Relaxed surfaces of Si3Li6Ge3Rh4Pt4Pd4 (C2/m)

Miller indices refer to the conventional cell with roughly a = 13.4 Å, b = 5.8 Å, c = 8.4 Å, beta = 109.9°. A slab's termination, or an adsorbate's site, needn't be the most stable one. Unless it was free, the lattice is the bulk crystal's, which may come from another functional.

A (100) slab with O added as an adsorbate (6 Ge, 12 Li, 1 O, 8 Pd, 8 Pt, 8 Rh and 6 Si atoms), relaxed in RPBE with the first 32 atoms held:
49
Lattice="5.7999 0 0 0 8.666 0 0 0 25.2591" pbc="T T F"
Li 0 2.181 5.382
Li 0 6.576 5.428
Ge 2.9 6.557 6.021
Pt 1.482 0.093 6.128
Pt 4.318 0.093 6.128
Pd 1.522 4.302 6.135
Pd 4.278 4.302 6.135
Si 2.9 2.157 6.222
Si 0 0.071 8.081
Rh 1.415 6.573 8.116
Rh 4.385 6.573 8.116
Li 2.9 0.08 8.165
Rh 1.402 2.23 8.154
Rh 4.398 2.23 8.154
Ge 0 4.418 8.165
Li 2.9 4.408 8.253
Si 2.9 6.724 10.047
Pt 1.426 0.118 10.197
Pt 4.374 0.118 10.197
Ge 2.9 2.345 10.203
Li 0 6.674 10.274
Li 0 2.373 10.393
Pd 1.446 4.619 10.38
Pd 4.353 4.619 10.38
Li 2.9 0.528 12.366
Pd 1.453 6.948 12.379
Pd 4.346 6.948 12.379
Li 2.9 4.893 12.485
Ge 0 0.556 12.556
Pt 1.474 2.783 12.562
Pt 4.326 2.783 12.562
Si 0 4.844 12.712
Li 0.002 7.14 14.503
Rh 4.306 0.645 14.627
Li 0.004 2.807 14.595
Si 2.883 2.771 14.632
Rh 1.501 4.957 14.636
Rh 4.318 4.995 14.62
Ge 2.903 7.151 14.58
Rh 1.464 0.635 14.668
Si 5.735 0.813 16.615
Pt 1.448 2.736 16.648
Pt 4.317 2.862 16.581
Pd 4.412 7.005 16.61
Pd 1.415 7.129 16.593
Ge 0.04 4.894 16.713
Li 2.863 4.949 17.402
Li 3.193 0.646 17.667
O 5.029 0.059 17.917

A (100) slab with O added as an adsorbate (6 Ge, 12 Li, 1 O, 8 Pd, 8 Pt, 8 Rh and 6 Si atoms), relaxed in RPBE with the first 32 atoms held:
49
Lattice="5.7999 0 0 0 8.666 0 0 0 25.2591" pbc="T T F"
Li 0 2.181 5.382
Li 0 6.576 5.428
Ge 2.9 6.557 6.021
Pt 1.482 0.093 6.128
Pt 4.318 0.093 6.128
Pd 1.522 4.302 6.135
Pd 4.278 4.302 6.135
Si 2.9 2.157 6.222
Si 0 0.071 8.081
Rh 1.415 6.573 8.116
Rh 4.385 6.573 8.116
Li 2.9 0.08 8.165
Rh 1.402 2.23 8.154
Rh 4.398 2.23 8.154
Ge 0 4.418 8.165
Li 2.9 4.408 8.253
Si 2.9 6.724 10.047
Pt 1.426 0.118 10.197
Pt 4.374 0.118 10.197
Ge 2.9 2.345 10.203
Li 0 6.674 10.274
Li 0 2.373 10.393
Pd 1.446 4.619 10.38
Pd 4.353 4.619 10.38
Li 2.9 0.528 12.366
Pd 1.453 6.948 12.379
Pd 4.346 6.948 12.379
Li 2.9 4.893 12.485
Ge 0 0.556 12.556
Pt 1.474 2.783 12.562
Pt 4.326 2.783 12.562
Si 0 4.844 12.712
Li 0 7.132 14.504
Rh 1.482 0.629 14.649
Rh 4.318 0.629 14.649
Li 0 2.796 14.595
Si 2.9 2.766 14.632
Rh 1.491 4.964 14.624
Rh 4.309 4.964 14.624
Ge 2.9 7.138 14.597
Si 0 0.828 16.592
Pt 1.47 2.775 16.617
Pt 4.33 2.775 16.617
Pd 1.398 7.024 16.607
Pd 4.402 7.024 16.607
Ge 0 4.858 16.695
Li 2.9 0.589 17.397
Li 2.9 4.927 17.423
O 0 8.46 17.876

A (100) slab with O added as an adsorbate (6 Ge, 12 Li, 1 O, 8 Pd, 8 Pt, 8 Rh and 6 Si atoms), relaxed in RPBE with the first 32 atoms held:
49
Lattice="5.7999 0 0 0 8.666 0 0 0 25.2591" pbc="T T F"
Li 0 2.181 5.382
Li 0 6.576 5.428
Ge 2.9 6.557 6.021
Pt 1.482 0.093 6.128
Pt 4.318 0.093 6.128
Pd 1.522 4.302 6.135
Pd 4.278 4.302 6.135
Si 2.9 2.157 6.222
Si 0 0.071 8.081
Rh 1.415 6.573 8.116
Rh 4.385 6.573 8.116
Li 2.9 0.08 8.165
Rh 1.402 2.23 8.154
Rh 4.398 2.23 8.154
Ge 0 4.418 8.165
Li 2.9 4.408 8.253
Si 2.9 6.724 10.047
Pt 1.426 0.118 10.197
Pt 4.374 0.118 10.197
Ge 2.9 2.345 10.203
Li 0 6.674 10.274
Li 0 2.373 10.393
Pd 1.446 4.619 10.38
Pd 4.353 4.619 10.38
Li 2.9 0.528 12.366
Pd 1.453 6.948 12.379
Pd 4.346 6.948 12.379
Li 2.9 4.893 12.485
Ge 0 0.556 12.556
Pt 1.474 2.783 12.562
Pt 4.326 2.783 12.562
Si 0 4.844 12.712
Li 0 7.193 14.501
Ge 2.9 7.207 14.544
Li 0 2.845 14.574
Rh 1.491 5.025 14.626
Rh 4.309 5.025 14.626
Rh 1.488 0.734 14.677
Rh 4.312 0.734 14.677
Si 2.9 2.866 14.677
Si 0 0.601 16.575
Pt 1.411 3.023 16.583
Pt 4.389 3.023 16.583
Pd 1.428 7.278 16.613
Pd 4.371 7.278 16.613
Ge 0 5.166 16.716
Li 2.9 0.863 17.354
Li 2.9 5.061 17.383
O 0 1.543 17.94

A (100) slab (6 Ge, 12 Li, 8 Pd, 8 Pt, 8 Rh and 6 Si atoms), relaxed in RPBE with the first 32 atoms held:
48
Lattice="5.7999 0 0 0 8.666 0 0 0 25.2591" pbc="T T F"
Li 0 2.181 5.382
Li 0 6.576 5.428
Ge 2.9 6.557 6.021
Pt 1.482 0.093 6.128
Pt 4.318 0.093 6.128
Pd 1.522 4.302 6.135
Pd 4.278 4.302 6.135
Si 2.9 2.157 6.222
Si 0 0.071 8.081
Rh 1.415 6.573 8.116
Rh 4.385 6.573 8.116
Li 2.9 0.08 8.165
Rh 1.402 2.23 8.154
Rh 4.398 2.23 8.154
Ge 0 4.418 8.165
Li 2.9 4.408 8.253
Si 2.9 6.724 10.047
Pt 1.426 0.118 10.197
Pt 4.374 0.118 10.197
Ge 2.9 2.345 10.203
Li 0 6.674 10.274
Li 0 2.373 10.393
Pd 1.446 4.619 10.38
Pd 4.353 4.619 10.38
Li 2.9 0.528 12.366
Pd 1.453 6.948 12.379
Pd 4.346 6.948 12.379
Li 2.9 4.893 12.485
Ge 0 0.556 12.556
Pt 1.474 2.783 12.562
Pt 4.326 2.783 12.562
Si 0 4.844 12.712
Li 0 7.157 14.503
Rh 1.497 0.671 14.606
Rh 4.302 0.67 14.605
Li 0 2.821 14.591
Rh 1.486 4.993 14.642
Rh 4.314 4.992 14.641
Ge 2.9 7.147 14.59
Si 2.9 2.823 14.675
Si 5.798 0.746 16.536
Pt 1.416 2.813 16.627
Pt 4.384 2.811 16.628
Pd 1.378 7.271 16.621
Pd 4.422 7.27 16.622
Ge -0.001 5.016 16.734
Li 2.901 5 17.322
Li 2.901 0.724 17.378

A (100) slab with CO added as an adsorbate (1 C, 6 Ge, 12 Li, 1 O, 8 Pd, 8 Pt, 8 Rh and 6 Si atoms), relaxed in RPBE with the first 32 atoms held:
50
Lattice="5.7999 0 0 0 8.666 0 0 0 25.2591" pbc="T T F"
Li 0 2.181 5.382
Li 0 6.576 5.428
Ge 2.9 6.557 6.021
Pt 1.482 0.093 6.128
Pt 4.318 0.093 6.128
Pd 1.522 4.302 6.135
Pd 4.278 4.302 6.135
Si 2.9 2.157 6.222
Si 0 0.071 8.081
Rh 1.415 6.573 8.116
Rh 4.385 6.573 8.116
Li 2.9 0.08 8.165
Rh 1.402 2.23 8.154
Rh 4.398 2.23 8.154
Ge 0 4.418 8.165
Li 2.9 4.408 8.253
Si 2.9 6.724 10.047
Pt 1.426 0.118 10.197
Pt 4.374 0.118 10.197
Ge 2.9 2.345 10.203
Li 0 6.674 10.274
Li 0 2.373 10.393
Pd 1.446 4.619 10.38
Pd 4.353 4.619 10.38
Li 2.9 0.528 12.366
Pd 1.453 6.948 12.379
Pd 4.346 6.948 12.379
Li 2.9 4.893 12.485
Ge 0 0.556 12.556
Pt 1.474 2.783 12.562
Pt 4.326 2.783 12.562
Si 0 4.844 12.712
Rh 1.497 0.638 14.609
Rh 4.302 0.638 14.609
Li 0 2.811 14.571
Rh 1.487 5.01 14.639
Rh 4.312 5.01 14.639
Ge 2.9 7.144 14.586
Li 0 7.154 14.592
Si 2.9 2.821 14.67
Si 0 0.739 16.526
Pt 1.407 2.806 16.599
Pt 4.393 2.806 16.599
Ge 0 4.994 16.711
Pd 1.463 7.264 16.811
Pd 4.337 7.264 16.811
Li 2.9 4.918 17.345
Li 2.899 0.824 17.424
C 2.899 7.212 18.341
O 2.9 7.216 19.522

A (100) slab with CO added as an adsorbate (1 C, 6 Ge, 12 Li, 1 O, 8 Pd, 8 Pt, 8 Rh and 6 Si atoms), relaxed in RPBE with the first 32 atoms held:
50
Lattice="5.7999 0 0 0 8.666 0 0 0 25.2591" pbc="T T F"
Li 0 2.181 5.382
Li 0 6.576 5.428
Ge 2.9 6.557 6.021
Pt 1.482 0.093 6.128
Pt 4.318 0.093 6.128
Pd 1.522 4.302 6.135
Pd 4.278 4.302 6.135
Si 2.9 2.157 6.222
Si 0 0.071 8.081
Rh 1.415 6.573 8.116
Rh 4.385 6.573 8.116
Li 2.9 0.08 8.165
Rh 1.402 2.23 8.154
Rh 4.398 2.23 8.154
Ge 0 4.418 8.165
Li 2.9 4.408 8.253
Si 2.9 6.724 10.047
Pt 1.426 0.118 10.197
Pt 4.374 0.118 10.197
Ge 2.9 2.345 10.203
Li 0 6.674 10.274
Li 0 2.373 10.393
Pd 1.446 4.619 10.38
Pd 4.353 4.619 10.38
Li 2.9 0.528 12.366
Pd 1.453 6.948 12.379
Pd 4.346 6.948 12.379
Li 2.9 4.893 12.485
Ge 0 0.556 12.556
Pt 1.474 2.783 12.562
Pt 4.326 2.783 12.562
Si 0 4.844 12.712
Li 0.012 7.199 14.489
Rh 4.297 0.718 14.596
Li 0.034 2.867 14.642
Rh 4.309 5.012 14.625
Ge 2.881 7.19 14.581
Rh 1.5 0.794 14.675
Si 2.915 2.868 14.677
Rh 1.487 4.971 14.678
Si 5.747 0.746 16.511
Pt 4.425 2.855 16.641
Pd 1.363 7.314 16.614
Pd 4.394 7.307 16.598
Ge 5.757 5.12 16.691
Pt 1.499 2.88 16.903
Li 2.937 0.712 17.291
Li 2.931 5.106 17.258
C 1.808 2.858 18.768
O 1.927 2.854 19.925
